Relaxed structures from a DFT study of Be on Ta's site in Ta (Im-3m)

They can include metastable forms and reference structures, such as a clean host or a free molecule. Learned potentials proposed many of the starting structures, and made any amorphous part.

A periodic cell (BeTa215), relaxed in r2SCAN:
216
Lattice="-9.9163 9.9163 9.9163 9.9163 -9.9163 9.9163 9.9163 9.9163 -9.9163" pbc="T T T"
Ta 8.296 8.296 -8.296
Ta 6.618 6.618 -6.618
Ta 9.916 6.622 -6.622
Ta 6.622 9.916 -6.622
Ta 4.958 4.958 -4.958
Ta 8.266 4.963 -4.963
Ta 11.567 4.963 -4.963
Ta 4.963 8.266 -4.963
Ta 8.266 8.266 -4.972
Ta 4.963 11.567 -4.963
Ta 3.298 3.298 -3.298
Ta 6.605 3.303 -3.303
Ta 9.916 3.307 -3.307
Ta 13.227 3.303 -3.303
Ta 3.303 6.605 -3.303
Ta 6.613 6.613 -3.311
Ta 9.916 6.614 -3.311
Ta 3.307 9.916 -3.307
Ta 6.614 9.916 -3.311
Ta 3.303 13.227 -3.303
Ta 4.944 1.65 -1.65
Ta 8.265 1.655 -1.655
Ta 11.568 1.655 -1.655
Ta 14.888 1.65 -1.65
Ta 1.65 4.944 -1.65
Ta 4.953 4.953 -1.65
Ta 8.262 4.958 -1.654
Ta 11.571 4.958 -1.654
Ta 1.655 8.265 -1.655
Ta 4.958 8.262 -1.654
Ta 8.262 8.262 -1.651
Ta 1.655 11.568 -1.655
Ta 4.958 11.571 -1.654
Ta 1.65 14.888 -1.65
Ta 1.62 1.62 -1.62
Be 0 0 0
Ta 3.314 0 0
Ta 6.622 0 0
Ta 9.916 0 0
Ta 13.211 0 0
Ta 16.519 0 0
Ta 0 3.314 0
Ta 3.294 3.294 0
Ta 6.606 3.302 0
Ta 9.916 3.308 0
Ta 13.227 3.302 0
Ta 0 6.622 0
Ta 3.302 6.606 0
Ta 6.609 6.609 0
Ta 9.916 6.609 0
Ta 0 9.916 0
Ta 3.308 9.916 0
Ta 6.609 9.916 0
Ta 0 13.211 0
Ta 3.302 13.227 0
Ta 0 16.519 0
Ta 1.62 -1.62 1.62
Ta -1.62 1.62 1.62
Ta 1.62 1.62 1.62
Ta 4.944 -1.65 1.65
Ta 8.265 -1.655 1.655
Ta 11.568 -1.655 1.655
Ta 14.888 -1.65 1.65
Ta 4.944 1.65 1.65
Ta 8.265 1.655 1.655
Ta 11.568 1.655 1.655
Ta 14.888 1.65 1.65
Ta -1.65 4.944 1.65
Ta 1.65 4.944 1.65
Ta 4.953 4.953 1.65
Ta 8.262 4.958 1.654
Ta 11.571 4.958 1.654
Ta -1.655 8.265 1.655
Ta 1.655 8.265 1.655
Ta 4.958 8.262 1.654
Ta 8.262 8.262 1.651
Ta -1.655 11.568 1.655
Ta 1.655 11.568 1.655
Ta 4.958 11.571 1.654
Ta -1.65 14.888 1.65
Ta 1.65 14.888 1.65
Ta 3.298 -3.298 3.298
Ta 6.605 -3.303 3.303
Ta 9.916 -3.307 3.307
Ta 13.227 -3.303 3.303
Ta 0 0 3.314
Ta 3.294 0 3.294
Ta 6.606 0 3.302
Ta 9.916 0 3.308
Ta 13.227 0 3.302
Ta -3.298 3.298 3.298
Ta 0 3.294 3.294
Ta 3.298 3.298 3.298
Ta 6.605 3.303 3.303
Ta 9.916 3.307 3.307
Ta 13.227 3.303 3.303
Ta -3.303 6.605 3.303
Ta 0 6.606 3.302
Ta 3.303 6.605 3.303
Ta 6.613 6.613 3.311
Ta 9.916 6.614 3.311
Ta -3.307 9.916 3.307
Ta 0 9.916 3.308
Ta 3.307 9.916 3.307
Ta 6.614 9.916 3.311
Ta -3.303 13.227 3.303
Ta 0 13.227 3.302
Ta 3.303 13.227 3.303
Ta 1.65 -1.65 4.944
Ta -1.65 1.65 4.944
Ta 1.65 1.65 4.944
Ta 4.958 -4.958 4.958
Ta 8.266 -4.963 4.963
Ta 11.567 -4.963 4.963
Ta 4.953 -1.65 4.953
Ta 8.262 -1.654 4.958
Ta 11.571 -1.654 4.958
Ta 4.953 1.65 4.953
Ta 8.262 1.654 4.958
Ta 11.571 1.654 4.958
Ta -4.958 4.958 4.958
Ta -1.65 4.953 4.953
Ta 1.65 4.953 4.953
Ta 4.958 4.958 4.958
Ta 8.266 4.963 4.963
Ta 11.567 4.963 4.963
Ta -4.963 8.266 4.963
Ta -1.654 8.262 4.958
Ta 1.654 8.262 4.958
Ta 4.963 8.266 4.963
Ta 8.266 8.266 4.972
Ta -4.963 11.567 4.963
Ta -1.654 11.571 4.958
Ta 1.654 11.571 4.958
Ta 4.963 11.567 4.963
Ta 6.618 -6.618 6.618
Ta 9.916 -6.622 6.622
Ta 3.303 -3.303 6.605
Ta 6.613 -3.311 6.613
Ta 9.916 -3.311 6.614
Ta 0 0 6.622
Ta 3.302 0 6.606
Ta 6.609 0 6.609
Ta 9.916 0 6.609
Ta -3.303 3.303 6.605
Ta 0 3.302 6.606
Ta 3.303 3.303 6.605
Ta 6.613 3.311 6.613
Ta 9.916 3.311 6.614
Ta -6.618 6.618 6.618
Ta -3.311 6.613 6.613
Ta 0 6.609 6.609
Ta 3.311 6.613 6.613
Ta 6.618 6.618 6.618
Ta 9.916 6.622 6.622
Ta -6.622 9.916 6.622
Ta -3.311 9.916 6.614
Ta 0 9.916 6.609
Ta 3.311 9.916 6.614
Ta 6.622 9.916 6.622
Ta 8.296 -8.296 8.296
Ta 4.963 -4.963 8.266
Ta 8.266 -4.972 8.266
Ta 1.655 -1.655 8.265
Ta 4.958 -1.654 8.262
Ta 8.262 -1.651 8.262
Ta -1.655 1.655 8.265
Ta 1.655 1.655 8.265
Ta 4.958 1.654 8.262
Ta 8.262 1.651 8.262
Ta -4.963 4.963 8.266
Ta -1.654 4.958 8.262
Ta 1.654 4.958 8.262
Ta 4.963 4.963 8.266
Ta 8.266 4.972 8.266
Ta -8.296 8.296 8.296
Ta -4.972 8.266 8.266
Ta -1.651 8.262 8.262
Ta 1.651 8.262 8.262
Ta 4.972 8.266 8.266
Ta 8.296 8.296 8.296
Ta 6.622 -6.622 9.916
Ta 3.307 -3.307 9.916
Ta 6.614 -3.311 9.916
Ta 0 0 9.916
Ta 3.308 0 9.916
Ta 6.609 0 9.916
Ta -3.307 3.307 9.916
Ta 0 3.308 9.916
Ta 3.307 3.307 9.916
Ta 6.614 3.311 9.916
Ta -6.622 6.622 9.916
Ta -3.311 6.614 9.916
Ta 0 6.609 9.916
Ta 3.311 6.614 9.916
Ta 6.622 6.622 9.916
Ta 4.963 -4.963 11.567
Ta 1.655 -1.655 11.568
Ta 4.958 -1.654 11.571
Ta -1.655 1.655 11.568
Ta 1.655 1.655 11.568
Ta 4.958 1.654 11.571
Ta -4.963 4.963 11.567
Ta -1.654 4.958 11.571
Ta 1.654 4.958 11.571
Ta 4.963 4.963 11.567
Ta 3.303 -3.303 13.227
Ta 0 0 13.211
Ta 3.302 0 13.227
Ta -3.303 3.303 13.227
Ta 0 3.302 13.227
Ta 3.303 3.303 13.227
Ta 1.65 -1.65 14.888
Ta -1.65 1.65 14.888
Ta 1.65 1.65 14.888
Ta 0 0 16.519
